Relaxed structures: amorphous Si50B35Al15 oxide

A learned potential made each cell by melting and quenching, and DFT then relaxed it at 0 K.

A cell of the glass, with its volume free (Al6B12O63Si18), relaxed in r2SCAN+rVV10:
99
Lattice="11.0602 0 0 0 11.0602 0 0 0 11.0602" pbc="T T T"
O 6.337 9.678 0.133
Al 9.713 9.996 0.139
O 3.053 3.548 0.224
B 9.585 5.338 0.328
O 10.099 8.347 0.508
O 5.306 2.332 0.581
O 1.856 9.07 0.635
O 9.214 4.13 0.792
O 10.553 6.054 0.827
Si 6.834 2.022 0.86
O 6.957 5.922 1.024
B 10.816 7.42 1.101
O 4.034 10.489 1.114
Si 4.147 3.228 1.313
O 1.394 1.135 1.364
Al 5.659 10.314 1.545
O 9.211 10.695 1.686
O 6.84 0.668 1.887
O 7.454 3.11 1.883
B 1.786 8.44 1.866
B 8.495 3.979 1.95
O 4.854 4.534 1.965
O 0.734 7.579 2.039
Si 5.819 5.794 2.228
O 5.029 7.159 2.293
O 3.554 2.293 2.511
Si 2.047 1.708 2.706
Si 8.287 0.246 2.781
O 2.708 8.614 2.805
O 8.799 4.696 3.072
O 1.167 3.002 3.197
O 5.505 9.66 3.272
Al 4.259 8.254 3.37
O 8.839 1.543 3.57
O 6.671 5.598 3.608
O 1.995 0.565 3.835
B 7.973 5.365 3.949
O 7.674 10.309 3.899
B 6.43 9.922 4.31
Si 0.765 3.608 4.617
O 0.986 5.201 4.734
B 2.587 0.008 4.952
O 10.334 3.163 4.994
O 4.101 7.914 5.043
Si 9.088 2.142 5.073
O 8.479 5.837 5.137
O 2.197 9.819 5.322
O 7.764 2.917 5.615
O 1.58 7.35 5.577
O 6.127 9.804 5.629
O 3.5 0.693 5.679
O 1.887 2.941 5.729
B 1.225 6.073 5.769
Si 2.796 8.41 5.828
O 9.436 0.903 6.036
O 5.16 2.922 6.202
Al 3.633 2.245 6.33
Si 7.689 6.168 6.527
O 7.175 7.676 6.595
Si 6.6 3.407 6.667
O 6.557 5.035 6.694
O 8.466 9.986 6.832
Si 7.02 9.257 6.903
B 8.827 0.226 7.06
B 1.496 2.709 7.08
O 1.1 5.576 7.054
O 3.16 8.526 7.408
O 0.249 2.65 7.462
O 2.655 2.544 7.84
O 8.662 5.98 7.822
O 8.561 0.848 8.24
O 6.95 2.861 8.158
O 6.395 9.537 8.378
Si 1.02 5.966 8.619
O 4.655 6.732 8.708
Si 3.449 7.802 8.806
O 3.89 4.489 8.928
B 9.353 6.141 8.937
Si 8.117 2.171 9.047
O 10.619 6.545 9.012
Al 11.016 3.059 9.112
B 4.818 5.421 9.107
O 2.094 6.975 9.209
O 9.341 3.187 9.283
O 1.074 4.498 9.338
Al 2.628 3.471 9.607
O 6.04 5.13 9.759
O 7.051 7.585 9.895
Si 7.09 9.224 9.862
O 8.572 9.767 9.913
O 1.173 2.233 10.035
O 3.8 8.864 9.964
O 2.446 0.054 10.22
O 8.741 5.768 10.218
O 7.583 1.743 10.536
Si 7.044 6.138 10.493
O 10.848 0.089 10.583
Si 1.16 0.818 10.853
Si 3.099 9.871 11.031

A cell of the glass, with its volume free (Al5B13O63Si18), relaxed in r2SCAN+rVV10:
99
Lattice="11.2946 0 0 0 11.2946 0 0 0 11.2946" pbc="T T T"
O 1.818 3.775 0.012
Si 4.174 7.805 0.141
O 4.599 0.557 0.39
O 8.708 0.175 0.465
O 5.027 6.484 0.493
Si 0.209 7.295 0.624
O 1.929 1.54 0.724
O 0.659 5.796 0.876
O 7.661 6.703 0.938
O 9.918 7.418 0.877
Si 1.515 4.546 1.412
B 5.082 1.311 1.467
O 11.011 0.606 1.639
Si 6.214 6.416 1.592
B 8.825 7.059 1.586
O 1.067 8.179 1.674
O 3.807 8.497 1.735
O 4.598 2.535 1.766
O 2.066 10.512 1.801
Si 9.477 0.144 1.863
Si 1.311 0.666 1.885
O 2.939 4.852 2.095
O 6.077 0.7 2.223
O 6.139 4.944 2.315
Si 2.228 9.027 2.346
O 0.485 3.711 2.402
Al 4.383 4.021 2.603
O 5.866 7.612 2.648
O 9.427 9.954 2.551
O 8.653 1.123 2.85
B 4.96 8.61 2.751
O 9.129 4.188 2.933
O 8.779 7.002 2.963
O 1.757 1.215 3.355
Si 7.113 1.182 3.39
Al 7.464 4.193 3.366
Si 10.661 4.24 3.455
O 4.955 9.611 3.584
O 11.053 5.813 3.68
O 6.796 2.693 3.801
O 2.342 8.731 3.916
Si 10.087 9.774 4.036
O 0.049 10.762 4.009
Si 9.972 6.911 4.077
O 10.719 8.301 4.207
O 4.438 4.175 4.31
Si 1.196 0.398 4.64
O 7.005 0.178 4.695
O 7.278 5.14 4.915
O 10.768 3.63 4.958
Al 5.787 10.169 5.033
B 2.195 9.273 5.193
O 9.131 10.066 5.248
O 2.19 10.641 5.345
B 4.73 3.511 5.418
O 9.236 6.529 5.492
O 0.568 1.407 5.683
O 9.11 1.757 5.672
O 4.294 2.259 5.697
B 8.111 5.94 5.808
O 6.512 8.792 5.849
Si 10.576 2.369 5.941
Al 8.566 0.166 6.061
B 6.544 4.937 6.185
O 4.752 10.969 6.154
O 2.101 8.457 6.268
O 5.52 4.165 6.415
Si 4.467 1.096 6.806
O 7.366 5.754 6.961
Si 7.194 8.986 7.278
O 7.363 10.76 7.333
O 9.998 0.005 7.487
B 1.422 8.511 7.483
O 8.678 8.515 7.528
O 10.766 2.55 7.563
O 0.177 8.945 7.598
O 3.105 1.081 7.659
O 5.733 1.495 7.799
Al 9.955 9.544 8.116
Si 10.896 1.124 8.357
Si 6.629 0.393 8.534
O 6.205 8.564 8.52
O 1.076 0.525 8.648
O 2.144 8.042 8.588
B 2.436 0.56 8.709
O 5.725 10.686 9.401
O 7.781 0.966 9.462
B 5.661 9.335 9.499
O 9.4 10.036 9.704
O 3.115 0.037 9.819
O 10.265 1.262 9.846
B 1.779 7.792 9.863
Si 9.059 0.226 10.197
O 3.446 2.266 10.429
O 0.509 7.776 10.378
O 5.067 8.83 10.628
B 3.758 0.913 10.665
O 2.779 7.484 10.784
B 2.402 2.567 11.245

A cell of the glass, with its volume free (Al6B12O63Si18), relaxed in r2SCAN+rVV10:
99
Lattice="11.3217 0 0 0 11.3217 0 0 0 11.3217" pbc="T T T"
Si 1.336 3.133 0.083
B 10.819 9.217 0.199
O 7.338 11.193 0.204
B 8.132 0.934 0.439
Al 4.433 3.894 0.543
O 5.888 6.598 0.532
O 2.827 3.049 0.809
Si 7.21 7.548 0.893
O 8.471 6.588 1.044
O 2.228 9.774 1.047
O 0.251 3.451 1.221
O 11.244 8.648 1.346
O 7.626 1.84 1.429
B 7.949 2.988 1.884
O 4.733 4.05 2.194
O 6.902 8.376 2.207
Si 1.322 9.067 2.152
O 8.228 4.106 2.324
Al 9.019 5.755 2.443
Al 3.151 3.539 2.682
Si 0.331 4.175 2.706
O 10.664 5.405 2.685
O 2.256 7.932 2.854
O 1.84 4.598 3
O 0.78 10.014 3.356
O 2.915 2.167 3.626
Al 6.078 8.865 3.607
O 11.147 2.974 3.744
O 4.489 8.205 3.734
B 3.164 8.323 3.85
O 8.484 6.477 3.903
O 6.525 10.515 3.865
O 4.48 0.235 4.354
B 5.836 0.157 4.474
Si 3.236 1.167 4.785
O 8.943 1.963 4.79
O 9.671 8.708 4.943
Si 1.397 10.04 4.852
O 2.586 8.934 4.983
O 2 0.173 5.101
Si 10.422 2.57 5.098
Si 8.632 7.463 5.096
O 7.059 8.154 5.176
O 6.446 1.132 5.253
Si 7.726 1.837 5.863
B 10.211 9.519 5.903
O 0.209 9.826 5.945
O 11.094 1.392 6.042
O 10.353 3.872 6.085
O 3.41 1.952 6.229
O 7.398 3.383 6.223
O 5.412 9.443 6.179
B 6.371 8.502 6.342
O 9.045 6.77 6.489
O 9.375 10.033 6.879
O 6.525 5.4 7.037
B 6.562 4.033 7.063
B 4.442 9.73 7.117
O 8.245 1.068 7.228
O 3.934 10.971 7.158
B 10.671 3.981 7.41
O 6.683 7.966 7.534
Si 3.238 1.034 7.561
Si 0.225 1.451 7.587
O 1.654 0.842 7.914
O 5.826 3.309 7.941
Si 9.014 11.171 7.946
Si 9.558 6.47 7.989
O 0.006 2.97 8.085
O 10.336 5.068 8.126
O 4.154 8.818 8.083
Si 6.739 6.494 8.206
O 10.611 7.596 8.438
O 10.462 0.544 8.594
O 3.975 1.721 8.812
O 3.481 4.28 8.886
O 8.201 6.35 8.888
Si 4.687 3.147 9.048
O 8.241 10.511 9.182
O 5.557 6.321 9.274
B 11.08 8.202 9.57
Si 4.247 9.43 9.595
O 5.688 10.166 9.736
O 1.055 8.535 9.767
O 3.077 10.474 9.863
B 2.844 4.759 9.978
O 1.605 4.408 10.37
Si 7.173 10.071 10.351
Al 10.796 0.768 10.496
O 5.295 3.252 10.531
O 0.821 1.823 10.622
O 4.11 8.119 10.567
O 10.14 8.542 10.55
Si 4.838 6.692 10.663
Al 1.745 9.849 10.725
O 3.707 5.461 10.943
O 7.367 8.593 10.94
O 0.006 10.518 11.113
O 9.296 1.22 11.18

A cell of the glass, with its volume free (Al5B13O63Si18), relaxed in r2SCAN+rVV10:
99
Lattice="10.9793 0 0 0 10.9793 0 0 0 10.9793" pbc="T T T"
Si 7.63 5.823 0.122
O 10.23 8.7 0.298
O 7.43 10.363 0.326
B 3.406 6.95 0.443
O 9.952 2.36 0.467
O 2.922 8.247 0.516
Si 0.556 2.479 0.593
O 8.881 6.775 0.579
O 4.937 10.647 0.778
Al 3.178 0.376 0.875
O 1.192 0.992 1.012
B 4.826 2.616 1.102
B 9.426 7.896 1.078
O 3.666 1.959 1.289
O 2.907 6.035 1.322
O 6.797 5.488 1.454
O 1.031 3.579 1.637
Si 6.334 10.209 1.55
O 5.422 3.288 2.112
Al 2.32 8.523 2.126
O 5.914 8.748 2.191
O 2.438 10.37 2.248
O 9.285 8.32 2.394
Si 1.177 0.454 2.57
Si 6.163 4.623 2.646
O 7.007 0.093 2.753
Al 3.436 5.758 2.936
O 0.857 8.131 2.923
O 10.853 10.564 2.863
Si 1.349 3.431 3.204
O 3.552 7.75 3.19
Si 10.52 8.977 3.232
O 5.073 5.525 3.384
O 1.473 1.761 3.465
Si 4.932 8.567 3.514
O 7.339 4.088 3.63
O 2.516 4.443 3.595
O 10.949 3.843 3.934
O 4.555 10.119 3.905
Si 7.444 10.774 4.306
O 7.409 9.189 4.608
O 8.939 0.226 4.707
O 4.165 1.69 4.717
B 8.006 4.468 4.734
O 5.533 7.832 4.821
O 10.159 9.123 4.817
Si 4.781 0.249 5.078
O 7.946 5.756 5.22
O 6.369 0.47 5.298
B 6.718 8.266 5.337
B 9.81 10.342 5.347
O 8.806 3.558 5.392
Si 10.412 3.676 5.433
B 4.201 2.796 5.528
O 0.065 2.306 6.002
O 3.008 3.278 5.983
O 5.392 3.33 5.982
O 1.917 0.283 6.08
O 10.844 5.013 6.23
O 4.149 10.596 6.438
O 2.114 5.801 6.529
O 7.173 7.808 6.527
O 10.383 10.762 6.514
Si 0.533 0.925 6.664
B 0.742 5.94 6.699
Si 7.707 6.294 6.741
B 2.852 10.613 6.851
Si 2.748 4.424 7.111
Si 5.622 4.061 7.434
O 6.642 5.286 7.398
O 0.307 7.036 7.404
O 8.997 6.423 7.684
O 4.157 4.609 7.895
B 10.032 7.284 7.903
O 1.563 3.878 8.03
O 2.535 9.983 8.025
O 0.866 1.289 8.199
O 6.252 2.943 8.418
O 9.833 8.403 8.663
Si 0.64 2.806 8.774
O 10.056 3.141 8.799
O 5.546 0.477 9.141
B 2.05 10.235 9.275
Si 6.14 1.874 9.603
O 5.328 8.606 9.679
O 0.818 9.937 9.703
Si 10.288 9.399 9.83
O 9.282 10.698 9.836
Al 4.766 10.164 9.963
O 7.757 1.517 10.084
O 6.739 6.755 10.107
B 5.49 7.334 10.119
O 1.336 2.775 10.218
Al 8.983 3.013 10.16
O 3.024 10.711 10.176
B 8.164 0.16 10.442
O 8.132 4.465 10.423
O 4.446 6.58 10.606
O 5.463 2.583 10.853
